Relaxed structures from a DFT study of interstitial O at the coincidence interface of NiAl(110) with O-terminated α-quartz SiO2(0001)

They can include metastable forms and reference structures, such as a clean host or a free molecule. Learned potentials proposed many of the starting structures, and made any amorphous part.

A periodic cell (Al92Ni92O97Si40), relaxed in r2SCAN with the first 54 atoms held:
321
Lattice="8.5906 0 0 0 20.2483 0 -0.2055 -1.1179 22.9978" pbc="T T T"
Al 0.323 1.729 0.011
Al 5.979 9.548 0.025
Al 0.394 13.598 -0.001
Ni 4.376 11.595 0.145
Ni 4.623 15.631 0.084
Ni 7.573 15.771 0.084
Al 6.074 5.73 0.183
Ni 1.766 19.882 0.2
Ni 4.412 19.917 0.238
Ni 7.407 20.069 0.189
Ni 7.306 3.6 0.286
Ni 2.131 4.267 0.263
Ni 1.568 7.398 0.301
Ni 7.726 11.599 0.334
Ni 4.506 3.777 0.377
Ni 7.671 7.635 0.387
Ni 3.167 9.546 0.438
Ni 1.755 11.624 0.533
O 2.204 10.683 20.132
Si 1.721 12.199 20.113
Si 6.151 -0.818 20.418
Si 1.805 7.101 20.401
Si 5.924 9.851 20.381
Si 6.051 14.707 20.443
Si 1.688 17.089 20.406
Si 5.831 4.633 20.533
Si 1.35 2.234 20.606
O 5.475 0.411 21.19
O 1.165 8.38 21.202
O 6.087 8.532 21.294
O 2.344 15.921 21.348
O 1.01 3.581 21.419
O 5.422 11.062 21.354
O 6.557 13.489 21.383
O 5.229 15.69 21.448
O 6.41 18.176 21.432
O 2.326 6.003 21.451
Al 2.36 9.73 21.535
O 0.728 17.831 21.503
O 6.87 3.853 21.569
O 1.46 12.817 21.64
O 1.416 0.973 21.668
O 4.889 5.296 21.715
Al -0.101 4.444 22.546
Al 3.287 5 22.596
Al 5.874 12.322 22.563
Al 5.809 16.915 22.613
Al 5.644 0.659 22.918
Al 0.334 8.46 22.94
Al 3.006 16.685 22.894
Al 0.069 16.781 22.876
Al 2.833 0.674 22.972
Al 2.891 12.56 22.989
Ni 1.487 14.754 22.977
Ni 4.701 13.749 1.833
Ni 4.663 17.807 1.83
Ni 7.377 17.83 1.766
Ni 7.428 13.753 1.929
Al 3.179 15.761 1.944
Ni 1.74 17.784 1.899
Ni 1.727 1.583 2.043
Ni 7.423 1.67 1.99
Al 0.368 3.681 2.019
Al 0.328 15.752 1.969
Al 6.061 15.777 1.977
Al 0.274 19.843 2.027
Al 6.002 19.886 2.039
Ni 4.564 1.631 2.051
Ni 4.497 5.694 2.065
Ni 7.561 5.678 2.067
Al 6.009 7.672 2.082
Al 3.199 7.758 2.06
Ni 7.483 9.682 2.053
Al 6.051 11.732 2.077
Ni 1.76 13.726 2.102
Al 3.123 19.835 2.108
Al 3.119 3.624 2.243
Al 6.004 3.693 2.195
Ni 1.767 5.726 2.178
Ni 4.721 9.734 2.189
Al 0.379 7.736 2.265
Ni 1.703 9.756 2.324
Al 0.284 11.747 2.325
Al 3.272 11.721 2.259
Al 0.273 17.805 3.902
Al 3.191 17.807 3.93
Al 6.045 17.83 3.938
Al 0.291 1.642 4.048
Ni 1.753 15.786 3.955
Ni 4.635 15.816 3.984
Ni 7.458 15.796 4.007
Ni 1.689 19.841 4.045
Ni 4.605 19.848 4.023
Ni 7.463 19.864 4.017
Al 3.144 1.629 4.101
Al 6.034 1.649 4.07
Ni 7.505 3.668 4.091
Al 0.323 5.698 4.14
Al 6.039 5.687 4.101
Ni 4.614 7.699 4.083
Ni 7.447 7.696 4.106
Al 0.296 13.794 4.125
Al 3.231 13.791 4.093
Al 6.041 13.795 4.073
Ni 1.689 3.664 4.161
Ni 4.589 3.666 4.152
Al 3.166 5.7 4.159
Ni 1.803 7.735 4.171
Al 6.071 9.74 4.161
Al 0.292 9.754 4.221
Al 3.222 9.751 4.211
Ni 4.675 11.766 4.232
Ni 7.428 11.794 4.239
Ni 1.777 11.772 4.256
Ni 7.487 17.834 5.95
Ni 1.715 17.851 5.877
Al 0.347 15.814 6.045
Al 3.163 15.827 6.015
Ni 4.608 17.878 5.963
Al 3.147 19.903 6.025
Al 6.054 19.893 6.015
Ni 1.686 1.658 6.127
Ni 4.606 1.696 6.084
Ni 7.494 1.675 6.098
Al 3.124 3.7 6.145
Al 6.072 3.7 6.137
Ni 7.497 5.73 6.141
Al 6.036 7.732 6.131
Al 6.044 15.828 6.076
Al 0.288 19.887 6.052
Al 0.315 3.715 6.179
Ni 4.61 5.694 6.15
Ni 1.724 5.758 6.177
Al 0.317 7.765 6.159
Al 3.206 7.752 6.158
Ni 1.75 9.804 6.23
Ni 4.65 9.773 6.234
Ni 7.464 9.768 6.174
Al 3.218 11.802 6.236
Ni 1.774 13.788 6.157
Ni 4.631 13.826 6.204
Ni 7.475 13.831 6.228
Al 0.299 11.809 6.27
Al 6.065 11.828 6.275
Al 0.344 17.893 7.921
Al 3.101 17.916 7.872
Al 6.063 17.864 7.934
Ni 4.61 -0.343 7.964
Al 3.15 1.693 8.048
Al 6.054 1.655 8.042
Ni 4.473 15.911 8.044
Ni 1.7 -0.286 8.117
Ni 7.466 -0.336 8.072
Ni 4.555 3.718 8.102
Al 3.159 5.74 8.147
Al 6.094 5.734 8.105
Ni 1.793 7.789 8.132
Ni 7.446 7.795 8.123
Ni 1.775 15.863 8.142
Ni 7.629 15.872 8.1
Al 0.29 1.692 8.158
Ni 7.55 3.726 8.204
Al 0.287 5.792 8.212
Ni 4.616 7.751 8.161
Al 0.294 9.805 8.21
Al 3.199 9.779 8.201
Al 6.083 9.816 8.188
Al 0.395 13.849 8.218
Al 3.218 13.854 8.232
Ni 1.724 3.732 8.272
Ni 1.809 11.832 8.284
Ni 4.638 11.817 8.298
Al 5.993 13.959 8.331
Ni 7.406 11.924 8.414
Ni 4.527 17.89 9.677
Ni 7.508 17.935 9.78
Ni 1.721 18.203 9.833
Ni 4.62 1.749 9.883
Ni 6.011 16.005 9.855
Ni 1.795 1.689 10.002
Ni 7.369 1.744 10.008
Al 5.999 3.72 10.036
Ni 1.75 5.725 10.026
Ni 4.674 5.789 9.96
Ni 4.677 9.709 10.033
Ni 5.941 -0.418 10.135
Al 3.352 -0.263 10.12
Ni 7.431 5.679 10.143
Ni 0.321 7.706 10.053
Ni 7.462 9.693 10.106
Ni 1.726 9.777 10.065
Ni 7.564 13.946 10.079
Al 6.104 7.74 10.227
Ni 1.846 13.742 10.163
Al 0.398 16.017 10.324
Al 0.061 -0.245 10.382
Al 3.133 7.743 10.422
Al 3.254 11.67 10.363
Al 0.33 11.836 10.358
Al 3.245 3.763 10.453
Al 0.383 3.646 10.612
Al 6.049 11.808 10.579
Al 3.527 16.182 11.101
O 1.831 16.89 11.299
Al 5.956 17.76 11.623
O 7.627 11.301 11.703
O 4.567 12.357 11.666
O 3.135 14.543 11.758
Al 5.614 1.114 11.92
O 8.383 15.306 11.873
O 3.63 4.132 12.245
Al 0.916 7.989 12.219
O 0.162 -0.478 12.317
O 0.624 4.155 12.339
Al 5.243 5.375 12.285
O 7.05 5.569 12.315
O 2.743 7.95 12.303
Al 1.233 18.329 12.278
O 4.368 17.153 12.457
Si 3.909 13.463 12.717
O 7.063 1.488 12.804
O 6.949 17.293 12.978
O 2.626 19.076 12.97
O 4.416 1.672 13.055
O 0.421 9.384 13.099
Si 8.321 5.153 13.201
O 4.955 6.813 13.175
Si 8.117 10.693 13.181
Si 7.977 16.106 13.203
Si 8.186 0.584 13.457
Si 3.988 3.125 13.479
Si 3.798 7.803 13.553
O 5.048 14.264 13.552
Si 3.832 18.232 13.564
O 0.606 6.575 13.704
O 2.924 12.646 13.737
O 0.749 17.098 13.702
O 0.372 11.915 13.844
O 5.272 4.123 13.938
O 5.083 19.199 13.892
O 0.761 1.543 14.016
O 4.397 9.239 14.004
O 6.77 10.376 13.995
O 7.49 15.058 14.334
O 7.766 4.564 14.62
O 7.543 -0.314 14.659
O 2.9 3.023 14.662
Si 1.726 12.105 14.713
O 2.959 7.162 14.777
Si 6.034 14.51 14.824
O 3.233 17.374 14.81
Si 5.697 9.598 14.897
Si 1.652 17.218 15.125
Si 6.058 -0.712 15.155
Si 1.73 2.032 15.198
Si 6.284 4.349 15.226
Si 1.433 6.896 15.172
O 2.017 10.691 15.458
O 6.29 8.242 15.564
O 6.186 13.093 15.562
O 5.445 15.616 15.846
O 1.376 15.831 15.821
O 2.289 0.686 15.885
O 0.915 8.256 15.874
O 1.473 13.203 15.869
O 5.399 0.521 15.953
O 5.795 5.65 16.035
O 1.164 18.498 15.953
O 6.201 3.038 16.127
O 1.396 5.601 16.113
O 5.283 10.622 16.065
O 6.096 18.218 16.054
O 0.977 2.932 16.317
Si 1.536 9.607 16.573
Si 6.052 7.111 16.693
Si 5.709 12.041 16.693
Si 1.761 -0.51 16.826
Si 1.517 14.535 16.759
Si 5.782 16.851 16.84
Si 5.683 1.748 16.951
Si 1.249 4.318 17.099
O 2.832 9.215 17.443
O 0.37 10.219 17.511
O 4.389 12.558 17.451
O 2.919 14.682 17.547
O 7.399 7 17.59
O 4.782 7.477 17.61
O 7.153 16.586 17.647
O 3.052 19.25 17.637
O 4.298 2.129 17.693
O 6.934 11.889 17.707
O 0.239 14.569 17.745
O 0.561 0.009 17.754
O 4.488 17.043 17.795
O 6.835 1.333 17.98
O 2.609 4.172 17.998
O -0.084 4.594 17.984
Si 3.854 13.709 18.437
Si 3.879 8.525 18.451
Si 8.062 11.1 18.532
Si 8.195 15.801 18.58
Si 3.907 18.312 18.625
Si 8.094 0.702 18.748
Si 7.968 5.957 18.684
Si 3.625 3.139 18.754
O 5.131 14.39 19.146
O 0.85 16.706 19.076
O 4.822 9.601 19.195
O 5.211 19.074 19.154
O 0.361 12.248 19.255
O 0.658 6.573 19.418
O 0.205 1.932 19.522
O 4.859 3.88 19.504
O 3.064 7.681 19.573
O 7.342 10.18 19.645
O 2.899 13.135 19.58
O 6.755 5.644 19.7
O 7.6 -0.412 19.797
O 2.78 2.322 19.857
O 7.426 15.352 19.908
O 2.952 17.944 19.868

A slab (Al92Ni92O97Si40, net moment 2 μB), relaxed in r2SCAN with the first 54 atoms held:
321
Lattice="8.5906 0 0 0 20.2483 0 0 0 36.5" pbc="T T F"
Si 1.721 12.199 15.049
O 2.204 10.683 15.067
Si 1.805 7.101 15.336
Si 5.924 9.851 15.316
Si 1.688 17.089 15.341
Si 6.051 14.707 15.378
Si 6.151 19.43 15.353
Si 1.35 2.234 15.541
Si 5.831 4.633 15.468
O 5.475 0.411 16.125
O 1.165 8.38 16.137
O 6.087 8.532 16.229
O 5.422 11.062 16.289
O 6.557 13.489 16.318
O 2.344 15.921 16.283
O 1.01 3.581 16.354
O 2.326 6.003 16.386
O 5.229 15.69 16.383
O 0.728 17.831 16.438
O 6.41 18.176 16.367
O 6.87 3.853 16.504
Al 2.36 9.73 16.47
O 1.416 0.973 16.603
O 4.889 5.296 16.65
O 1.46 12.817 16.575
Al 8.49 4.444 17.481
Al 3.287 5 17.531
Al 5.874 12.322 17.498
Al 5.809 16.915 17.548
Al 3.006 16.685 17.829
Al 0.069 16.781 17.811
Al 0.117 0.612 17.944
Al 2.833 0.674 17.907
Al 5.644 0.659 17.853
Al 0.334 8.46 17.875
Al 0.188 12.48 17.932
Al 2.891 12.56 17.924
Ni 1.487 14.754 17.912
Al 5.774 8.43 17.958
Ni 4.417 14.513 18.017
Ni 7.367 14.653 18.017
Al 5.869 4.613 18.116
Ni 4.17 10.477 18.078
Ni 1.561 18.764 18.133
Ni 7.201 18.951 18.122
Ni 7.101 2.482 18.219
Ni 1.925 3.15 18.195
Ni 1.363 6.28 18.234
Ni 4.206 18.799 18.171
Ni 4.3 2.659 18.31
Ni 7.466 6.517 18.319
Ni 7.521 10.481 18.267
Ni 2.962 8.428 18.371
Ni 1.549 10.507 18.466
O 3.619 18.618 6.502
O 4.514 12.819 6.593
O 8.096 16 6.607
O 0.291 10.145 6.721
O 0.009 0.393 6.845
O 4.616 2.853 6.846
O 8.557 5.291 6.849
O 4.348 7.269 6.87
O 5.252 11.879 7.676
O 0.923 4.362 7.765
O 5.015 16.924 7.785
O 0.914 19.726 7.818
O 5.274 1.829 7.909
O 0.966 9.301 7.919
Si 3.851 18.122 8.015
O 5.218 6.63 8.069
Si 4.051 12.871 8.142
Si 7.528 16.321 8.051
Si 8.336 10.335 8.232
O 6.294 17.474 8.169
Si 8.289 0.368 8.431
Si 4.068 2.819 8.366
Si 8.297 5.2 8.44
Si 3.972 7.626 8.402
O 2.63 12.288 8.579
O 6.917 9.771 8.678
O 6.964 14.954 8.746
O 2.583 17.402 8.699
O 2.621 2.279 8.757
O 7.057 4.423 9.072
O 2.67 7.04 9.106
O 4.366 9.04 9.065
O 0.117 11.643 9.103
O 4.424 14.101 9.106
O 8.555 17.045 9.089
O 4.406 19.228 9.068
O 7.019 19.917 9.061
O 0.129 1.601 9.386
O 4.448 3.979 9.425
O 0.093 6.423 9.421
Si 5.735 9.573 9.749
Si 1.529 12.128 9.747
Si 5.807 14.619 9.797
Si 1.385 17.335 9.763
Si 5.696 19.638 9.93
Si 1.565 2.075 9.953
Si 5.846 4.387 10.13
Si 1.427 6.998 10.13
O 5.404 10.953 10.512
O 1.346 13.518 10.524
O 1.29 18.724 10.611
O 5.352 0.792 10.681
O 1.102 8.477 10.688
O 5.469 15.914 10.69
O 1.328 3.461 10.762
O 5.669 5.838 10.815
O 6.234 8.461 10.814
O 2.007 10.987 10.79
O 6.305 13.433 10.782
O 1.713 16.149 10.815
O 2.148 0.959 10.963
O 5.998 18.516 11.06
O 6.158 3.275 11.268
O 1.823 5.999 11.357
Si 1.655 9.666 11.635
Si 5.829 12.11 11.556
Si 1.589 14.736 11.551
Si 6.063 7.13 11.69
Si 5.787 17.074 11.747
Si 1.778 19.814 11.689
Si 5.725 1.824 11.849
Si 1.516 4.524 11.954
O 3.015 9.156 12.329
O 2.979 14.535 12.37
O 7.461 6.893 12.469
O 7.065 11.63 12.459
O 4.532 12.419 12.478
O 0.286 14.746 12.535
O 3.071 19.316 12.513
O 7.15 16.766 12.576
O 4.381 2.007 12.742
O 0.518 10.003 12.728
O 4.487 17.105 12.731
O 0.581 20.117 12.729
O 6.929 1.28 12.766
O 0.125 4.592 12.815
O 4.872 7.338 12.763
O 2.749 4.113 12.926
Si 3.886 13.625 13.338
Si 3.948 8.472 13.431
Si 8.174 15.881 13.443
Si 8.122 11.023 13.493
Si 3.876 18.369 13.533
Si 8.121 0.66 13.641
Si 8.047 5.869 13.562
Si 3.683 3.058 13.719
O 0.822 16.733 14.042
O 4.851 9.607 14.132
O 5.102 14.36 14.113
O 5.176 19.108 14.118
O 0.359 12.251 14.18
O 0.23 1.9 14.435
O 0.664 6.548 14.374
O 4.873 3.826 14.5
O 2.901 13.116 14.5
O 6.825 5.526 14.576
O 3.068 7.731 14.569
O 7.354 10.218 14.659
O 7.587 19.859 14.744
O 2.796 2.309 14.84
O 7.402 15.331 14.755
O 2.925 17.975 14.787
Ni 7.176 16.692 19.718
Ni 4.482 12.615 19.766
Ni 7.215 12.616 19.83
Ni 1.526 16.651 19.848
Ni 4.453 16.679 19.779
Ni 7.221 0.532 19.929
Al 0.12 14.623 19.903
Al 2.965 14.636 19.871
Al 5.852 14.646 19.9
Ni 1.516 0.439 19.988
Ni 4.359 0.493 19.994
Al 0.156 2.541 19.962
Ni 7.338 4.531 20.023
Ni 4.301 4.556 20.019
Al 5.811 6.529 20.038
Al 2.989 6.612 20.007
Ni 7.273 8.546 19.995
Al 5.838 10.589 19.981
Ni 1.552 12.592 20.019
Al 0.063 18.699 19.988
Al 5.8 18.743 19.993
Al 5.795 2.545 20.13
Ni 1.556 4.577 20.14
Ni 4.519 8.58 20.127
Al 2.918 18.691 20.059
Al 2.914 2.481 20.177
Al 0.157 6.57 20.217
Ni 1.478 8.593 20.244
Al 0.076 10.595 20.238
Al 3.062 10.558 20.167
Ni 1.548 14.633 21.887
Ni 7.243 14.647 21.921
Ni 4.415 14.658 21.892
Al 0.073 16.657 21.9
Al 2.975 16.657 21.903
Al 5.833 16.675 21.909
Al 0.074 0.475 22.006
Al 5.824 0.476 22.023
Ni 7.281 2.501 22.03
Al 0.08 12.639 22.015
Al 3.02 12.633 21.992
Al 5.821 12.637 21.954
Ni 1.49 18.685 22.022
Ni 4.399 18.682 22.003
Ni 7.247 18.695 22.013
Al 2.946 0.462 22.05
Ni 1.481 2.499 22.084
Ni 4.391 2.501 22.094
Al 0.102 4.529 22.115
Al 2.964 4.532 22.123
Al 5.83 4.522 22.072
Ni 4.409 6.54 22.052
Ni 7.231 6.528 22.091
Ni 1.587 6.558 22.138
Al 2.999 8.569 22.129
Al 5.865 8.563 22.103
Ni 1.572 10.605 22.13
Ni 4.457 10.597 22.108
Ni 7.203 10.624 22.109
Al 0.076 8.573 22.154
Al 0.112 14.645 23.947
Al 2.968 14.647 23.949
Ni 1.55 16.666 23.917
Ni 1.504 0.492 24.041
Ni 1.564 12.611 24.022
Ni 7.22 12.635 24.047
Al 5.816 14.658 23.951
Ni 4.392 16.684 23.972
Ni 7.239 16.666 23.982
Al 0.095 18.692 24.029
Al 2.949 18.701 24.024
Al 5.818 18.691 24.028
Ni 4.407 0.475 24.053
Ni 7.246 0.461 24.062
Al 0.082 2.513 24.101
Al 2.95 2.503 24.091
Al 5.842 2.49 24.103
Ni 1.526 4.546 24.148
Ni 4.416 4.503 24.132
Al 2.997 6.546 24.145
Al 5.82 6.541 24.136
Al 0.099 6.552 24.127
Ni 4.42 8.568 24.126
Ni 7.261 8.576 24.148
Al 0.096 10.605 24.094
Al 2.988 10.599 24.102
Al 5.837 10.609 24.125
Ni 4.418 12.621 24.086
Ni 7.251 4.532 24.157
Ni 1.538 8.578 24.158
Ni 4.353 14.682 25.944
Ni 7.282 14.676 25.931
Al 0.182 16.663 25.92
Al 2.939 0.476 26.035
Al 0.099 12.629 25.989
Ni 1.552 14.631 25.994
Al 2.928 16.678 26.009
Ni 4.354 18.699 26.029
Ni 7.272 18.66 26.029
Al 5.828 0.417 26.113
Al 0.108 0.478 26.051
Ni 1.53 2.509 26.097
Ni 4.39 2.48 26.114
Ni 7.258 2.492 26.127
Al 2.972 4.521 26.143
Ni 1.566 6.564 26.126
Ni 7.241 6.556 26.132
Al 2.99 8.587 26.133
Al 5.819 8.586 26.137
Ni 1.53 10.597 26.097
Ni 4.406 10.612 26.087
Ni 7.265 10.613 26.105
Al 2.999 12.622 26.109
Al 5.77 16.666 26.056
Ni 1.535 18.705 26.082
Al 5.818 4.523 26.178
Al 0.104 4.551 26.182
Ni 4.399 6.556 26.199
Al 0.103 8.552 26.181
Al 5.78 12.704 26.198
Ni 7.401 16.664 27.787
Ni 1.487 12.647 27.922
Ni 7.347 12.607 27.939
Ni 5.879 14.725 27.935
Ni 1.556 0.461 27.981
Ni 4.305 0.492 28.001
Ni 7.316 0.513 28.013
Al 0.059 14.594 28.024
Ni 4.263 16.588 27.996
Ni 5.796 18.548 28.047
Ni 1.567 4.492 28.065
Ni 0.115 6.478 28.102
Ni 1.574 8.639 28.085
Ni 4.386 8.667 28.069
Ni 7.242 8.658 28.086
Al 3.006 14.586 28.078
Ni 1.476 16.687 28.084
Al 0.047 18.765 28.089
Al 0.127 2.487 28.224
Al 2.954 2.501 28.235
Al 5.811 2.465 28.157
Ni 7.25 4.492 28.15
Ni 4.362 4.58 28.161
Al 5.904 6.653 28.223
Al 0.121 10.658 28.214
Al 2.957 10.681 28.162
Al 5.842 10.65 28.152
Al 3.037 18.673 28.171
Al 2.88 6.589 28.268
Al 5.93 16.698 29.664
Al 5.808 20.132 29.667
Al 0.104 8.002 29.788
Al 8.577 16.633 29.886
Al 5.821 4.545 29.993
O 7.176 16.625 30.885

A slab (Al92Ni92O97Si40, net moment 2 μB), relaxed in r2SCAN with the first 54 atoms held:
321
Lattice="8.5906 0 0 0 20.2483 0 0 0 36.5" pbc="T T F"
Si 1.721 12.199 15.049
O 2.204 10.683 15.067
Si 1.805 7.101 15.336
Si 5.924 9.851 15.316
Si 1.688 17.089 15.341
Si 6.051 14.707 15.378
Si 6.151 19.43 15.353
Si 1.35 2.234 15.541
Si 5.831 4.633 15.468
O 5.475 0.411 16.125
O 1.165 8.38 16.137
O 6.087 8.532 16.229
O 5.422 11.062 16.289
O 6.557 13.489 16.318
O 2.344 15.921 16.283
O 1.01 3.581 16.354
O 2.326 6.003 16.386
O 5.229 15.69 16.383
O 0.728 17.831 16.438
O 6.41 18.176 16.367
O 6.87 3.853 16.504
Al 2.36 9.73 16.47
O 1.416 0.973 16.603
O 4.889 5.296 16.65
O 1.46 12.817 16.575
Al 8.49 4.444 17.481
Al 3.287 5 17.531
Al 5.874 12.322 17.498
Al 5.809 16.915 17.548
Al 3.006 16.685 17.829
Al 0.069 16.781 17.811
Al 0.117 0.612 17.944
Al 2.833 0.674 17.907
Al 5.644 0.659 17.853
Al 0.334 8.46 17.875
Al 0.188 12.48 17.932
Al 2.891 12.56 17.924
Ni 1.487 14.754 17.912
Al 5.774 8.43 17.958
Ni 4.417 14.513 18.017
Ni 7.367 14.653 18.017
Al 5.869 4.613 18.116
Ni 4.17 10.477 18.078
Ni 1.561 18.764 18.133
Ni 7.201 18.951 18.122
Ni 7.101 2.482 18.219
Ni 1.925 3.15 18.195
Ni 1.363 6.28 18.234
Ni 4.206 18.799 18.171
Ni 4.3 2.659 18.31
Ni 7.466 6.517 18.319
Ni 7.521 10.481 18.267
Ni 2.962 8.428 18.371
Ni 1.549 10.507 18.466
O 3.619 18.62 6.503
O 4.514 12.817 6.595
O 8.093 16.006 6.605
O 0.289 10.149 6.721
O 0.009 0.394 6.843
O 4.612 2.855 6.845
O 8.556 5.292 6.849
O 4.349 7.269 6.87
O 5.251 11.876 7.679
O 0.921 4.362 7.765
O 5.013 16.925 7.786
O 0.911 19.724 7.816
O 5.271 1.83 7.906
O 0.965 9.303 7.917
Si 7.526 16.323 8.05
Si 3.849 18.123 8.016
O 5.217 6.63 8.07
Si 4.049 12.869 8.144
Si 8.335 10.336 8.233
O 6.292 17.476 8.171
Si 8.287 0.369 8.429
Si 4.066 2.82 8.366
Si 8.296 5.201 8.44
Si 3.971 7.627 8.402
O 2.628 12.287 8.579
O 6.917 9.769 8.679
O 6.96 14.954 8.741
O 2.579 17.403 8.697
O 2.62 2.28 8.757
O 7.056 4.423 9.072
O 2.668 7.041 9.104
O 4.365 9.041 9.066
O 0.115 11.642 9.107
O 4.423 14.098 9.109
O 8.553 17.043 9.09
O 4.402 19.228 9.071
O 7.014 19.921 9.056
O 0.128 1.6 9.385
O 4.447 3.979 9.425
O 0.092 6.423 9.421
Si 5.734 9.573 9.749
Si 1.528 12.127 9.748
Si 5.807 14.618 9.796
Si 1.382 17.334 9.763
Si 5.695 19.638 9.929
Si 1.564 2.074 9.952
Si 5.845 4.386 10.131
Si 1.426 6.998 10.13
O 5.403 10.954 10.512
O 1.347 13.517 10.526
O 1.287 18.724 10.612
O 5.352 0.792 10.682
O 1.101 8.476 10.689
O 5.47 15.913 10.691
O 1.327 3.459 10.763
O 5.668 5.838 10.816
O 6.232 8.461 10.815
O 2.007 10.986 10.79
O 6.308 13.432 10.78
O 1.713 16.148 10.813
O 2.147 0.957 10.961
O 6.001 18.515 11.057
O 6.157 3.275 11.268
O 1.823 5.998 11.355
Si 1.655 9.665 11.636
Si 5.83 12.111 11.555
Si 1.589 14.736 11.551
Si 6.062 7.129 11.691
Si 5.788 17.075 11.746
Si 1.777 19.813 11.688
Si 5.725 1.824 11.849
Si 1.515 4.523 11.953
O 3.014 9.154 12.329
O 2.978 14.537 12.372
O 7.461 6.893 12.469
O 7.065 11.63 12.46
O 4.532 12.422 12.476
O 0.285 14.747 12.534
O 3.069 19.316 12.513
O 7.15 16.768 12.577
O 4.381 2.007 12.742
O 0.518 10.003 12.729
O 4.487 17.106 12.729
O 0.58 20.117 12.729
O 6.928 1.28 12.768
O 0.124 4.592 12.815
O 4.873 7.337 12.765
O 2.749 4.113 12.926
Si 3.886 13.626 13.338
Si 3.949 8.472 13.431
Si 8.174 15.882 13.443
Si 8.122 11.023 13.493
Si 3.876 18.369 13.533
Si 8.121 0.661 13.641
Si 8.047 5.869 13.561
Si 3.682 3.058 13.719
O 0.822 16.734 14.042
O 4.851 9.607 14.132
O 5.101 14.361 14.114
O 5.176 19.108 14.118
O 0.358 12.251 14.18
O 0.23 1.899 14.435
O 0.665 6.548 14.373
O 4.873 3.827 14.5
O 2.901 13.115 14.499
O 6.825 5.527 14.576
O 3.068 7.731 14.57
O 7.354 10.218 14.66
O 7.588 19.859 14.744
O 2.796 2.309 14.84
O 7.402 15.331 14.755
O 2.925 17.975 14.787
Ni 7.175 16.691 19.715
Ni 4.483 12.614 19.765
Ni 7.215 12.616 19.83
Ni 1.525 16.651 19.846
Ni 4.453 16.68 19.777
Ni 7.221 0.534 19.93
Al 0.119 14.622 19.904
Al 2.966 14.636 19.877
Al 5.85 14.646 19.907
Ni 1.516 0.438 19.988
Ni 4.359 0.494 19.994
Al 0.158 2.542 19.961
Ni 7.338 4.53 20.025
Ni 4.3 4.556 20.019
Al 5.811 6.529 20.039
Al 2.989 6.612 20.008
Ni 7.274 8.546 19.992
Al 5.838 10.589 19.979
Ni 1.552 12.595 20.021
Al 0.061 18.701 19.983
Al 5.8 18.744 19.991
Al 5.795 2.546 20.13
Ni 1.558 4.578 20.139
Ni 4.518 8.582 20.125
Al 2.919 18.692 20.056
Al 2.913 2.481 20.178
Al 0.157 6.57 20.218
Ni 1.479 8.594 20.244
Al 0.077 10.596 20.237
Al 3.061 10.56 20.167
Ni 1.541 14.634 21.895
Ni 7.247 14.647 21.931
Ni 4.417 14.662 21.91
Al 0.065 16.657 21.89
Al 2.973 16.656 21.897
Al 5.837 16.676 21.907
Al 0.079 0.48 22.007
Al 5.825 0.479 22.024
Ni 7.285 2.506 22.026
Al 0.078 12.641 22.017
Al 3.019 12.637 21.995
Al 5.825 12.641 21.955
Ni 1.481 18.686 22.007
Ni 4.402 18.682 21.996
Ni 7.247 18.704 22.009
Al 2.94 0.463 22.05
Ni 1.482 2.504 22.087
Ni 4.388 2.497 22.095
Al 0.104 4.532 22.116
Al 2.965 4.533 22.124
Al 5.829 4.522 22.072
Ni 4.41 6.541 22.053
Ni 7.23 6.527 22.095
Ni 1.589 6.561 22.139
Al 3 8.572 22.128
Al 5.866 8.565 22.1
Ni 1.57 10.61 22.132
Ni 4.46 10.602 22.103
Ni 7.204 10.625 22.108
Al 0.077 8.574 22.152
Ni 1.522 16.658 23.891
Ni 4.399 0.475 24.047
Ni 1.554 12.612 24.028
Al 0.108 14.642 23.977
Al 2.953 14.645 23.96
Al 5.839 14.662 23.967
Ni 4.391 16.683 23.954
Ni 7.253 16.672 23.985
Al 0.1 18.698 24.025
Al 2.925 18.701 23.996
Al 5.828 18.697 24.023
Ni 1.502 0.496 24.061
Ni 7.258 0.47 24.06
Al 0.084 2.517 24.105
Al 2.95 2.505 24.096
Al 5.843 2.491 24.097
Ni 4.417 4.504 24.135
Al 3 6.548 24.146
Al 5.82 6.543 24.137
Al 0.101 6.556 24.126
Ni 4.423 8.571 24.125
Ni 7.26 8.578 24.145
Al 0.095 10.602 24.093
Al 2.993 10.602 24.096
Al 5.838 10.613 24.121
Ni 4.429 12.632 24.078
Ni 7.225 12.636 24.059
Ni 1.528 4.549 24.152
Ni 7.252 4.537 24.157
Ni 1.541 8.582 24.158
Ni 4.372 14.688 25.925
Al 0.172 16.655 25.935
Al 2.906 16.669 25.943
Al 0.101 12.625 26.002
Ni 7.302 14.671 26.015
Al 5.781 16.676 26.02
Ni 4.304 18.695 25.951
Ni 7.318 18.662 26.033
Al 5.823 0.413 26.097
Al 0.104 0.488 26.078
Al 2.95 0.488 26.061
Ni 1.532 2.516 26.105
Ni 4.401 2.488 26.109
Ni 7.251 2.495 26.119
Al 2.976 4.524 26.148
Ni 1.566 6.567 26.125
Ni 7.246 6.561 26.132
Al 2.995 8.588 26.132
Al 5.822 8.588 26.137
Ni 1.536 10.591 26.087
Ni 4.414 10.613 26.085
Ni 7.261 10.617 26.101
Al 3 12.615 26.077
Ni 1.536 14.615 26.07
Ni 1.525 18.709 26.101
Al 5.821 4.53 26.181
Al 0.104 4.552 26.185
Ni 4.401 6.56 26.202
Al 0.103 8.556 26.179
Al 5.774 12.712 26.21
Ni 7.353 16.683 27.802
Ni 1.512 12.635 27.895
Ni 7.354 12.629 27.937
Ni 4.232 16.607 27.889
Ni 5.742 18.599 27.868
Ni 1.563 0.483 28.002
Ni 4.37 0.51 28.036
Ni 7.266 0.503 28.032
Ni 5.848 14.751 27.978
Ni 1.526 16.747 27.968
Ni 1.569 4.492 28.067
Ni 0.119 6.483 28.103
Ni 1.575 8.644 28.08
Ni 4.392 8.674 28.069
Ni 7.246 8.67 28.085
Al 3.105 14.529 28.06
Al 3.055 18.712 28.137
Al 0.112 2.484 28.221
Al 2.971 2.506 28.235
Al 5.819 2.476 28.169
Ni 7.251 4.499 28.156
Ni 4.368 4.594 28.168
Al 5.91 6.663 28.222
Al 0.122 10.673 28.216
Al 2.964 10.681 28.155
Al 5.85 10.664 28.156
Al 0.053 18.788 28.156
Al 2.877 6.595 28.269
Al 0.079 14.585 28.26
O 0.938 15.46 29.594
Al 5.81 16.901 29.583
Al 5.852 19.891 29.719
Al 0.106 8.011 29.785
Al 5.827 4.571 30.002
Al 8.483 16.81 29.97
